Relaxed structures: amorphous SiO2/HfO2 with an oxide layer of 50% Tc and 50% Y

Each slab has the added oxide between SiO2 below and HfO2 above. Learned potentials melted, quenched and relaxed it. DFT then relaxed only its middle, for up to 12 steps.

A slab (Hf24O116Si24Tc4Y4), relaxed in r2SCAN:
172
Lattice="10.5 0 0 0 10.5 0 0 0 31" pbc="T T F"
O 3.533 9.895 5.32
O 1.272 0.677 5.409
O 3.287 2.171 5.376
O 3.229 7.18 5.67
O 9.991 2.781 5.763
Si 2.821 0.724 5.923
O 2.45 4.68 5.887
O 9.232 0.253 6.112
O 5.011 3.895 6.064
Si 0.002 1.269 6.17
O 7.404 2.807 6.22
Si 3.462 3.5 6.283
Si 3.416 8.642 6.351
Si 2.376 6.126 6.581
Si 8.826 3.444 6.691
O 0.836 6.633 6.743
O 8.62 5.064 6.79
Si 6.089 3.212 7.067
O 1.993 8.897 7.147
O 7.237 9.408 7.238
O 4.726 8.61 7.284
Si 8.752 9.887 7.412
O 3.221 0.674 7.53
O 6.768 6.92 7.484
O 9.786 8.64 7.584
O 0.48 1.343 7.73
Si 0.744 7.982 7.673
O 5.498 1.942 7.89
O 3.233 3.182 7.882
Si 7.53 5.58 7.906
Si 6.188 8.374 7.902
O 6.457 4.384 8.119
O 3.021 6.167 8.096
O 9.069 2.975 8.233
Si 3.953 1.817 8.431
O 8.807 0.345 8.731
Si 9.789 1.639 8.79
O 1.138 7.557 9.214
O 8.092 5.718 9.471
O 6.053 8.502 9.505
Si 2.473 6.658 9.552
O 3.761 1.716 9.976
O 10.484 2.05 10.147
O 3.658 7.524 10.238
O 2.091 5.434 10.529
Si 5.221 7.672 10.639
O 5.899 6.218 10.829
Si 7.458 5.727 11.004
Si 3.405 1.963 11.517
Si 0.528 2.174 11.645
O 1.926 1.384 11.801
O 7.309 4.239 11.774
O 3.377 3.552 11.909
O 8.296 6.755 11.936
Si 2.147 4.656 11.957
O 5.357 8.531 11.992
O 0.787 3.724 12.079
O 4.469 0.974 12.178
O 9.952 1.3 12.442
O 7.285 0.633 12.521
Y 9.277 8.317 12.997
Si 5.758 0.884 13.118
O 2.286 5.752 13.139
O 0.793 7.926 13.164
Si 8.627 1.175 13.328
Si 6.993 3.615 13.271
O 5.834 2.477 13.566
Si 5.026 8.511 13.585
O 8.302 2.727 13.74
O 3.475 8.075 13.772
Si 2.065 7.222 13.888
O 5.43 10.058 14.032
O 6.559 4.917 14.166
O 6.027 7.465 14.335
O 9.028 10.443 14.304
O 8.54 7.657 15.002
O 3.121 4.073 15.101
Tc 7.333 6.312 15.207
O 1.703 7.115 15.463
O 3.162 10.439 15.473
O 10.091 2.895 15.581
O 8.511 5.104 15.609
O 7.264 2.88 16.448
Y 9.139 9.845 16.458
O 7.175 10.233 16.631
Tc 2.68 3.889 16.692
O 6.588 6.416 16.687
Tc 8.945 3.145 16.769
O 2.194 2.293 16.938
O 1.389 4.951 17.137
Tc 2.924 10.3 17.112
O 1.216 10.332 17.248
O 3.375 8.656 17.55
Y 1.263 7.144 17.556
O 9.161 1.574 17.68
O 4.018 4.416 17.697
O 4.116 0.942 17.828
O 9.379 4.431 17.836
O 9.827 8.256 17.797
Y 6.557 1.02 17.996
O 2.724 6.647 19.393
O 7.953 10.278 19.424
O 5.32 2.89 19.601
O 7.978 2.994 19.608
O 0.103 6.496 19.581
O 8.087 6.502 19.621
O 2.754 10.085 19.613
O 5.325 10.104 19.616
O 2.809 3.041 19.682
O 5.222 6.579 19.685
O 0.005 3.044 19.774
Hf 9.287 8.263 19.784
O 10.456 10.104 19.772
Hf 3.995 4.798 19.871
Hf 3.985 8.317 19.929
Hf 3.905 1.328 20.028
Hf 9.198 4.772 19.998
Hf 9.279 1.336 20.051
Hf 6.66 6.572 21.112
Hf 6.615 3.035 21.173
Hf 1.405 3.085 21.19
Hf 1.393 6.569 21.156
O 7.768 8.362 21.232
Hf 1.367 10.05 21.184
Hf 6.664 10.064 21.159
O 2.547 4.885 21.312
O 7.751 4.782 21.42
O 2.56 8.287 21.364
O 2.49 1.296 21.476
O 7.787 1.293 21.47
O 5.229 4.744 21.532
O 5.223 1.288 21.629
O 10.499 4.853 21.622
O 0.001 8.242 21.553
O 5.242 8.346 21.577
O 0.011 1.313 21.68
O 1.14 3.049 23.299
O 6.387 3.054 23.283
O 1.139 6.551 23.3
O 6.388 6.556 23.279
O 1.138 10.047 23.297
O 6.386 10.057 23.283
O 3.862 3.054 23.481
O 9.114 3.057 23.488
O 3.859 6.554 23.477
O 9.116 6.559 23.488
O 3.859 10.051 23.478
O 9.112 10.06 23.489
Hf 4.979 1.303 23.764
Hf 10.23 1.307 23.784
Hf 4.978 4.806 23.764
Hf 10.231 4.807 23.784
Hf 4.978 8.304 23.762
Hf 10.23 8.309 23.782
Hf 2.399 3.05 24.878
Hf 7.64 3.058 24.871
Hf 2.398 6.552 24.878
Hf 7.64 6.559 24.868
Hf 2.397 10.05 24.877
Hf 7.638 10.059 24.871
O 6.349 1.31 25.239
O 6.347 4.811 25.238
O 6.347 8.308 25.235
O 1.107 1.301 25.252
O 3.549 1.3 25.296
O 8.79 1.31 25.306
O 1.103 4.799 25.257
O 3.546 4.805 25.296
O 8.787 4.809 25.301
O 1.103 8.307 25.256
O 3.547 8.299 25.296
O 8.787 8.31 25.302

A slab (Hf24O116Si24Tc4Y4), relaxed in r2SCAN:
172
Lattice="10.5 0 0 0 10.5 0 0 0 31" pbc="T T F"
O 6.418 1.572 5.332
O 4.098 6.416 5.333
O 6.151 4.342 5.358
O 1.29 6.825 5.377
O 8.534 3.008 5.505
O 9.166 7.465 5.478
O 7.341 9.453 5.639
O 0.769 2.7 5.904
Si 6.956 3.012 5.901
O 6.619 6.899 5.909
O 4.811 10.078 5.897
O 10.021 4.987 5.967
Si 5.498 5.743 5.965
Si 6.309 0.128 6.091
Si 10.364 6.546 6.107
Si 2.75 7.057 6.072
Si 7.791 7.989 6.192
Si 9.867 3.431 6.312
O 2.774 8.665 6.303
O 2.642 0.963 6.362
Si 3.431 10.082 6.726
Si 2.055 2.389 6.86
O 3.116 3.634 6.881
O 6.863 2.955 7.535
O 5.06 5.32 7.472
O 2.64 6.227 7.466
O 6.517 0.387 7.676
O 10.346 6.828 7.719
Si 3.524 4.917 7.825
O 8.091 8.083 7.8
O 9.66 3.035 7.887
O 3.594 10.123 8.332
O 1.585 2.335 8.418
Si 6.589 1.735 8.562
Si 9.029 7.041 8.639
O 8.13 5.674 8.813
Si 0.19 2.763 9.115
O 5.199 2.083 9.315
O 3.351 4.669 9.398
O 7.665 1.386 9.726
Si 3.345 9.872 9.887
O 0.167 4.125 10.016
O 10.392 1.544 10.138
O 9.509 7.508 10.116
O 5.852 4.694 10.155
Si 7.267 5.44 10.175
O 4.208 8.548 10.295
O 1.791 9.558 10.275
O 6.839 6.948 10.601
Si 4.319 4.77 10.69
O 3.708 0.668 10.82
Si 4.761 1.904 10.874
O 8.236 4.53 11.136
O 7.103 9.586 11.078
Si 7.401 0.677 11.177
O 4.146 3.312 11.447
Si 9.845 4.357 11.41
O 3.967 6.158 11.503
O 6.062 1.428 11.743
Si 10.231 1.437 11.749
Si 9.706 7.316 11.73
Si 4.087 7.796 11.743
Si 6.936 8.107 11.723
Si 1.472 9.404 11.866
O 8.749 0.848 12.058
O 10.239 5.8 12.055
O 0.294 8.38 12.21
O 0.889 0.407 12.346
O 10.215 3.008 12.297
O 8.31 7.686 12.502
O 5.509 8.055 12.526
O 2.84 8.642 12.462
O 2.246 6.036 13.8
O 7.033 1.548 14.531
O 5.502 5.067 14.498
O 1.91 3.683 15.214
Tc 2.036 5.414 15.338
O 7.23 9.427 15.299
O 4.801 0.279 15.715
Tc 6.545 0.413 15.667
O 7.79 4.315 15.836
O 0.576 5.995 15.95
O 10.217 9.265 15.883
Tc 6.099 4.509 15.961
O 3.375 6.011 16.348
Y 0.982 1.814 16.407
O 5.234 3.075 16.395
O 9.511 1.213 16.516
O 8.709 7.207 16.719
O 5.874 5.697 17.241
O 6.868 0.927 17.329
Tc 9.789 8.458 17.296
O 2.175 0.226 17.573
O 10.234 3.507 17.596
Y 4.185 1.289 17.744
O 2.522 2.769 17.747
O 0.969 8.135 17.883
Y 8.723 5.331 18.1
Hf 8.774 1.841 18.197
O 9.088 9.696 18.299
O 7.489 3.439 18.439
Hf 4.069 6.463 18.352
O 2.087 5.524 18.641
Hf 1.287 3.703 18.97
O 5.442 7.767 18.992
O 9.468 7.217 19.099
Hf 2.127 9.654 19.266
O 0.033 1.77 19.395
O 2.939 7.792 19.451
O 4.088 10.241 19.542
O 4.912 2.245 19.576
O 4.611 5.084 19.677
O 10.231 4.914 19.818
Hf 0.915 6.825 19.842
O 7.875 1.124 19.887
Hf 6.249 3.751 20.021
O 7.5 5.403 20.148
O 0.688 8.8 20.393
Hf 5.176 8.757 20.649
O 2.124 3.017 20.755
Y 9.048 8.636 20.853
O 2.108 0.455 20.995
O 7.01 9.354 21.045
Hf 3.799 1.632 21.157
Hf 0.49 1.635 21.277
Hf 8.945 4.954 21.426
O 1.852 5.991 21.358
O 7.322 3.082 21.542
Hf 3.609 5.327 21.492
Hf 7.468 0.982 21.708
O 9.565 0.212 21.824
O 9.741 6.765 21.808
O 4.709 7.005 21.801
O 5.138 0.267 21.884
O 4.611 3.472 21.867
O 10.059 3.311 21.955
O 3.397 1.672 23.537
O 8.647 1.672 23.54
O 3.397 5.174 23.538
O 8.647 5.173 23.54
O 3.398 8.672 23.537
O 8.648 8.67 23.539
O 0.675 1.669 23.74
O 5.926 1.671 23.735
O 0.675 5.169 23.738
O 5.926 5.17 23.734
O 0.676 8.669 23.737
O 5.925 8.671 23.734
Hf 4.814 3.422 24.02
Hf 10.063 3.418 24.026
Hf 4.813 6.921 24.02
Hf 10.063 6.918 24.025
Hf 4.815 10.422 24.022
Hf 10.064 10.417 24.024
Hf 2.151 1.669 25.125
Hf 7.4 1.67 25.125
Hf 2.151 5.168 25.125
Hf 7.4 5.17 25.125
Hf 2.152 8.667 25.124
Hf 7.399 8.67 25.124
O 3.446 3.421 25.493
O 6.255 3.422 25.548
O 8.696 3.422 25.498
O 1.007 6.918 25.549
O 3.447 6.921 25.496
O 6.255 6.921 25.546
O 8.696 6.921 25.499
O 1.006 10.418 25.55
O 3.448 10.42 25.494
O 6.255 10.421 25.547
O 8.696 10.419 25.497
O 1.005 3.419 25.553

A slab (Hf24O116Si24Tc4Y4), relaxed in r2SCAN:
172
Lattice="10.5 0 0 0 10.5 0 0 0 31" pbc="T T F"
O 2.559 4.74 5.418
O 4.433 6.752 5.431
O 5.259 4.156 5.487
O 10.474 4.151 5.755
Si 4.066 5.213 5.865
O 2.59 8.597 5.864
O 5.133 9.379 5.927
O 5.955 1.586 5.972
O 10.284 9.016 6.142
O 7.864 3.404 6.165
Si 4.122 8.143 6.27
Si 6.244 3.152 6.352
Si 1.242 4.993 6.369
O 0.971 6.608 6.401
O 7.634 10.082 6.428
Si 6.064 0.06 6.586
Si 1.165 8.214 6.572
Si 9.262 3.897 6.829
Si 8.955 9.348 7.068
O 3.843 5.244 7.464
O 9.126 5.378 7.471
O 8.441 7.936 7.642
O 5.896 3.523 7.897
O 1.379 4.453 7.921
O 4.256 7.725 7.869
O 9.848 2.943 8.044
O 5.434 0.229 8.085
O 1.408 8.662 8.105
O 6.817 6.023 8.245
Si 8.358 6.497 8.321
O 9.446 10.3 8.282
Si 3.867 6.323 8.658
Si 0.545 3.571 9.018
Si 6.134 4.733 8.959
Si 6.187 0.173 9.522
O 2.579 6.794 9.513
Si 2.169 8.385 9.517
O 7.062 9.27 9.519
Si 8.486 10.144 9.632
O 7.598 1.044 9.71
O 4.852 5.483 9.655
O 1.389 2.431 9.766
O 8.851 6.594 9.82
O 3.432 9.29 9.995
O 7.001 4.063 10.161
O 0.004 4.593 10.191
O 5.153 0.531 10.69
O 1.137 8.724 10.673
Si 9.625 5.732 10.924
O 9.224 9.484 10.89
Si 3.82 10.273 11.245
Si 1.469 1.945 11.323
O 2.634 0.858 11.471
O 0.004 1.352 11.737
Si 7.494 3.888 11.678
Si 10.392 8.647 11.651
O 10.216 6.949 11.819
O 8.621 5.017 11.973
O 8.091 2.451 12.062
O 1.742 3.239 12.273
O 4.184 9.532 12.626
O 6.237 4.254 12.693
Si 9.375 1.797 12.835
O 0.03 8.989 13.167
O 6.529 10.303 13.621
O 10.059 2.951 13.734
Si 0.996 3.688 13.651
O 8.948 0.616 13.812
O 0.833 5.226 13.93
Si 5.103 9.53 14.005
Y 10.114 7.122 14.199
O 5.608 8.041 14.424
Tc 6.116 3.966 14.501
Si 7.83 10.229 14.573
O 4.84 2.925 14.739
O 1.905 2.789 14.784
O 7.538 3.184 14.878
O 3.269 5.136 14.947
O 1.737 7.585 14.921
O 8.311 8.685 14.919
O 4.46 10.357 15.218
O 6.003 5.449 15.403
O 8.769 6.249 15.681
Tc 2.311 6.219 15.813
Hf 6.84 7.444 15.93
O 1.068 0.273 16.048
O 7.606 0.257 16.111
Tc 1.81 1.781 16.262
O 0.942 5.51 16.65
O 3.331 1.659 17.011
O 6.085 2.654 17.041
O 3.391 6.865 16.967
Y 5.563 0.176 17.07
O 5.654 8.496 17.158
O 0.762 2.634 17.28
Y 9.277 9.8 17.474
O 7.624 4.826 17.606
Hf 9.471 6.117 17.596
O 7.983 7.616 17.663
O 0.104 7.924 17.787
Tc 6.943 3.422 18.341
O 8.129 2.274 18.622
O 9.924 4.466 18.875
O 10.065 0.758 18.951
Y 4.032 7.496 19.074
O 7.929 9.821 19.081
O 5.344 1.078 19.166
O 5.291 3.798 19.155
O 2.259 3.647 19.349
O 2.129 6.303 19.327
O 5.881 6.376 19.297
O 2.166 1.237 19.426
Hf 0.482 2.616 19.531
O 9.204 6.812 19.632
Hf 0.744 7.695 19.73
Hf 7.261 7.863 19.742
O 2.435 8.91 19.742
Hf 3.852 2.383 19.809
O 5.421 8.867 19.985
O 7.471 4.112 20.268
Hf 9.057 0.037 20.772
Hf 9.226 5.138 20.815
Hf 5.928 0.029 20.887
Hf 2.231 5.029 20.897
Hf 5.681 5.121 20.868
O 0.182 9.243 20.899
Hf 1.924 10.442 20.898
O 0.364 3.879 21.133
O 3.958 6.377 21.248
O 3.933 0.934 21.331
O 0.349 1.29 21.314
O 7.496 1.28 21.32
O 3.974 3.788 21.253
O 7.579 9.158 21.332
O 0.533 6.419 21.352
O 7.385 6.401 21.373
O 2.192 0.034 22.997
O 5.69 0.035 22.997
O 9.194 0.035 22.997
O 2.19 5.285 22.995
O 5.692 5.286 22.996
O 9.193 5.285 22.994
O 2.192 2.56 23.189
O 5.692 2.56 23.191
O 9.189 2.561 23.189
O 2.191 7.812 23.187
O 5.691 7.812 23.19
O 9.191 7.811 23.189
Hf 0.44 1.445 23.479
Hf 3.941 1.445 23.48
Hf 7.44 1.446 23.48
Hf 0.44 6.696 23.477
Hf 3.941 6.697 23.478
Hf 7.441 6.697 23.478
Hf 2.192 4.031 24.578
Hf 5.692 4.032 24.579
Hf 9.191 4.032 24.578
Hf 2.191 9.281 24.579
Hf 5.692 9.282 24.58
Hf 9.192 9.281 24.58
O 0.442 0.076 24.954
O 3.941 0.075 24.955
O 7.441 0.074 24.954
O 0.44 2.884 25.002
O 3.941 2.884 25.005
O 7.441 2.884 25.007
O 0.44 5.326 24.952
O 3.94 5.326 24.952
O 7.443 5.325 24.951
O 0.442 8.133 25.003
O 3.94 8.134 25.004
O 7.442 8.133 25.006

A slab (Hf24O116Si24Tc4Y4), relaxed in r2SCAN:
172
Lattice="10.5 0 0 0 10.5 0 0 0 31" pbc="T T F"
O 8.712 0.802 5.366
O 3.571 0.845 5.533
O 0.924 1.578 5.48
O 3.072 6.178 5.521
O 9.361 3.34 5.608
O 2.744 3.464 5.621
O 8.337 8.736 5.807
O 6.132 10.405 5.764
Si 9.87 1.815 5.945
O 0.664 5.128 5.929
Si 2.43 1.911 6.05
O 8.807 6.131 6.017
O 4.128 8.732 5.991
Si 7.721 10.218 6.109
Si 2.249 4.91 6.17
Si 4.583 10.281 6.29
Si 9.651 4.77 6.351
Si 3.612 7.319 6.578
Si 8.448 7.494 6.847
O 9.931 1.533 7.549
O 4.711 6.505 7.456
O 7.008 7.413 7.541
O 2.352 7.602 7.587
O 2.51 1.845 7.677
O 7.852 10.403 7.722
O 2.392 4.998 7.795
O 4.439 0.126 7.893
O 9.295 4.494 7.924
O 9.434 7.773 8.125
O 7.606 2.42 8.218
O 6.715 4.896 8.306
Si 6.062 6.389 8.316
Si 8.604 1.15 8.402
Si 2.115 6.365 8.626
Si 3.667 1.329 8.695
Si 7.96 3.932 8.676
O 4.771 2.489 9.071
O 0.673 6.376 9.305
Si 9.918 7.342 9.588
O 3.179 6.607 9.801
O 5.865 6.899 9.823
O 3.05 0.547 9.985
O 8.935 0.865 9.962
O 8.307 3.84 10.255
O 2.902 3.951 10.348
O 8.748 6.521 10.346
Si 4.396 3.326 10.456
O 10.347 8.525 10.62
O 5.393 4.524 10.816
O 0.405 4.051 10.859
Si 5.577 6.098 11.188
Si 2.938 7.099 11.322
O 2.536 8.669 11.28
Si 9.418 3.827 11.431
Si 3.149 10.18 11.372
Si 1.83 4.408 11.489
Si 8.728 1.006 11.576
O 4.338 2.318 11.758
O 1.891 5.986 11.919
Si 8.407 6.395 11.941
O 4.367 6.78 12.018
O 4.598 9.995 12.002
O 7.221 0.986 12.053
O 9.402 2.383 12.139
O 6.837 6.214 12.147
Si 10.089 8.783 12.226
O 2.294 0.7 12.419
O 9.592 10.352 12.364
O 9.113 5.034 12.474
O 8.891 7.753 12.646
Si 3.08 2.108 12.829
O 2.185 3.45 12.757
O 0.728 8.705 13.329
Y 5.714 0.526 13.364
O 3.938 1.812 14.177
O 7.262 6.588 14.62
Y 0.747 10.422 14.595
O 6.557 9.343 14.676
O 1.468 2.058 14.778
O 4.658 7.298 15.037
Tc 6.259 7.728 15.33
O 0.607 5.513 15.548
O 3.119 3.931 15.704
Tc 2.762 2.323 15.956
O 2.384 10.483 16.029
O 9.868 10.298 16.231
O 2.134 7.676 16.295
O 9.61 3.329 16.393
O 9.726 7.65 16.573
O 4.309 1.801 16.709
O 7.224 1.966 16.679
Tc 0.705 6.737 16.667
O 7.446 4.763 17.142
O 6.613 7.484 17.056
O 4.861 9.754 17.199
Tc 8.218 3.29 17.314
O 1.737 2.397 17.419
Hf 2.855 9.349 17.56
Hf 5.791 0.973 17.865
Hf 9.4 9.46 17.858
O 7.415 9.98 17.99
O 0.803 6.022 18.247
O 0.981 8.712 18.413
Hf 5.897 8.554 18.646
O 3.96 7.948 18.771
O 2.822 0.326 19.006
O 5.669 2.643 18.955
O 8.688 3.053 18.991
O 10.158 0.471 19.148
Hf 1.379 1.852 19.357
O 9.271 7.664 19.36
O 5.449 10.407 19.695
Hf 0.719 7.514 20.032
O 3.023 3.003 20.104
O 6.15 7.33 20.178
O 0.492 3.352 20.424
O 1.92 5.954 20.665
Hf 5.444 3.284 20.762
O 7.064 4.592 20.795
O 2.27 8.605 20.834
O 7.971 9.757 20.77
Y 3.97 7.07 20.855
Y 8.068 6.87 21.025
Hf 3.206 10.36 20.997
O 1.416 0.76 21.121
Hf 8.743 3.487 21.109
Hf 9.885 10.438 21.063
O 7.016 2.037 21.303
Hf 2.12 4.133 21.369
Hf 6.397 0.153 21.465
O 4.272 4.921 21.601
O 4.56 1.497 21.708
O 9.561 5.25 21.678
O 10.16 8.519 21.659
O 9.525 1.716 21.8
O 4.717 9.051 21.762
O 3.1 3.458 23.33
O 8.354 3.476 23.329
O 3.105 6.947 23.336
O 8.357 6.976 23.328
O 3.099 10.471 23.339
O 8.352 10.465 23.337
O 0.377 3.469 23.531
O 5.629 3.467 23.517
O 0.384 6.97 23.528
O 5.63 6.964 23.519
O 0.378 10.467 23.544
O 5.624 10.468 23.533
Hf 4.508 1.719 23.82
Hf 9.765 1.719 23.822
Hf 4.509 5.214 23.814
Hf 9.765 5.222 23.815
Hf 4.516 8.713 23.817
Hf 9.765 8.717 23.827
Hf 1.849 3.465 24.919
Hf 7.093 3.471 24.91
Hf 1.848 6.961 24.921
Hf 7.098 6.967 24.91
Hf 1.849 10.465 24.927
Hf 7.096 10.469 24.918
O 3.139 1.718 25.296
O 5.946 1.724 25.343
O 8.385 1.726 25.284
O 0.695 5.22 25.348
O 3.138 5.205 25.29
O 5.944 5.218 25.339
O 8.385 5.226 25.281
O 3.14 8.709 25.284
O 5.949 8.715 25.341
O 8.388 8.718 25.293
O 0.698 1.72 25.352
O 0.7 8.712 25.357

A slab (Hf24O116Si24Tc4Y4), relaxed in r2SCAN:
172
Lattice="10.5 0 0 0 10.5 0 0 0 31" pbc="T T F"
O 4.519 5.859 5.254
O 6.736 7.377 5.393
O 4.384 8.617 5.355
O 4.951 3.143 5.588
O 8.844 5.83 5.731
O 5.227 0.574 5.79
Si 5.155 7.275 5.776
O 8.979 3.137 5.93
O 2.621 10.382 6.042
O 0.638 4.596 6.187
Si 4.517 4.554 6.245
Si 8.043 7.101 6.327
Si 4.161 9.939 6.262
O 8.569 0.456 6.436
Si 9.541 4.578 6.446
O 9.036 8.365 6.389
O 1.422 2.11 6.497
Si 5.426 1.963 6.605
O 3.075 4.313 6.938
Si 8.461 1.982 6.952
Si 1.598 0.597 7.078
Si 1.624 3.633 7.052
O 6.899 2.22 7.171
Si 9.264 9.726 7.226
O 0.322 10.137 7.271
O 5.689 4.797 7.351
O 5.017 7.252 7.403
O 7.51 6.721 7.825
O 4.37 9.854 7.901
O 4.508 1.939 7.959
O 9.303 4.631 8.08
Si 6.006 6.187 8.124
O 9.339 2.092 8.333
O 2.257 0.732 8.556
O 1.1 3.578 8.605
Si 3.866 0.668 8.742
O 8.564 9.489 8.693
Si 10.008 3.449 8.965
O 5.725 6.314 9.691
O 4.303 0.641 10.294
Si 8.642 9.041 10.267
O 9.801 3.351 10.523
O 7.264 8.266 10.52
O 2.966 3.778 10.691
Si 6.802 6.747 10.832
O 9.947 8.199 10.791
O 6.703 1.871 10.868
O 8.043 5.777 10.907
O 8.581 10.384 11.192
Y 1.262 2.801 11.438
O 5.686 4.338 11.395
Si 5.214 1.296 11.473
Y 7.761 3.831 11.622
Si 4.175 3.999 11.715
Si 7.544 0.844 11.945
O 1.694 7.045 11.923
Si 0.214 7.728 12.171
O 4.333 2.382 12.277
O 6.052 6.937 12.338
O 6.074 0.191 12.363
O 3.583 5.151 12.753
O 0.867 1.25 12.934
O 8.309 1.875 12.915
O 0.28 3.972 12.911
O 9.9 6.575 13.003
Si 2.607 6.382 13.144
O 0.369 9.073 13.076
O 7.375 4.796 13.68
O 3.444 7.599 13.803
Si 1.008 10.391 13.796
Si 0.057 5.312 13.858
Tc 6.581 6.303 13.956
O 2.573 10.056 14.119
O 1.552 5.845 14.256
Y 9.86 2.495 14.543
O 5.728 1.7 14.584
O 7.638 7.379 14.669
Si 3.217 8.778 14.884
O 9.712 4.649 15.021
O 5.311 6.044 15.01
O 0.245 0.243 15.196
O 7.158 10.177 15.647
O 4.546 9.088 15.751
Tc 6.639 1.245 15.894
O 8.041 2.281 15.895
O 2.236 8.382 16.142
O 0.638 3.133 16.643
Y 0.843 9.75 17.102
O 2.389 1.121 17.233
O 7.046 5.916 17.176
O 5.529 1.465 17.257
Hf 4.039 8.501 17.595
O 4.494 6.507 17.756
Tc 1.513 2.419 17.931
O 10.397 1.195 17.994
O 5.734 3.902 18.227
O 2.649 3.66 18.279
O 7.761 0.869 18.377
Tc 5.906 5.609 18.353
O 5.512 9.267 18.58
O 9.685 9.412 18.636
O 2.483 9.23 18.662
Si 9.215 0.508 18.863
Hf 6.194 1.944 19.182
O 6.7 6.301 19.741
O 1.345 2.165 19.833
O 7.526 3.114 20.009
O 4.318 2.322 20.109
O 4.305 5.066 20.146
O 1.019 4.786 20.342
O 0.759 7.615 20.324
O 4.216 7.688 20.292
O 9.48 0.611 20.481
Hf 2.77 3.841 20.523
Hf 5.816 9.094 20.512
O 7.827 8.514 20.629
O 6.158 0.563 20.707
Hf 2.534 8.796 20.692
Hf 9.826 8.989 20.695
O 3.99 10.003 21.396
O 1.016 10.037 21.461
Hf 0.618 1.495 21.693
O 9.112 5.279 21.678
Hf 4.542 1.37 21.839
Hf 7.782 3.641 21.825
Hf 0.797 6.099 21.762
Hf 4.418 6.211 21.785
Hf 7.741 6.755 21.824
O 6.392 5.227 22.041
O 2.542 2.294 22.159
O 2.712 5.067 22.161
O 9.573 2.603 22.332
O 2.511 7.546 22.285
O 9.606 7.734 22.32
O 5.931 7.792 22.268
O 6.077 2.573 22.41
O 0.811 1.227 23.986
O 4.304 1.225 23.987
O 7.798 1.225 23.988
O 0.808 6.484 23.961
O 4.301 6.479 23.965
O 7.8 6.48 23.962
O 0.808 3.754 24.171
O 4.303 3.752 24.181
O 7.804 3.751 24.176
O 0.81 9.011 24.159
O 4.313 9.008 24.162
O 7.808 9.009 24.16
Hf 2.56 7.891 24.441
Hf 6.058 7.89 24.443
Hf 9.559 7.894 24.439
Hf 2.555 2.636 24.473
Hf 6.053 2.638 24.474
Hf 9.556 2.639 24.468
Hf 0.807 5.232 25.55
Hf 4.304 5.232 25.557
Hf 7.805 5.232 25.552
Hf 0.811 10.47 25.563
Hf 4.311 10.47 25.566
Hf 7.808 10.469 25.565
O 2.557 1.264 25.947
O 6.053 1.266 25.949
O 9.557 1.265 25.938
O 2.553 6.524 25.918
O 6.053 6.524 25.92
O 9.555 6.524 25.911
O 2.552 4.081 25.993
O 6.056 4.084 25.992
O 9.558 4.084 25.986
O 2.561 9.32 25.977
O 6.062 9.321 25.982
O 9.56 9.321 25.977
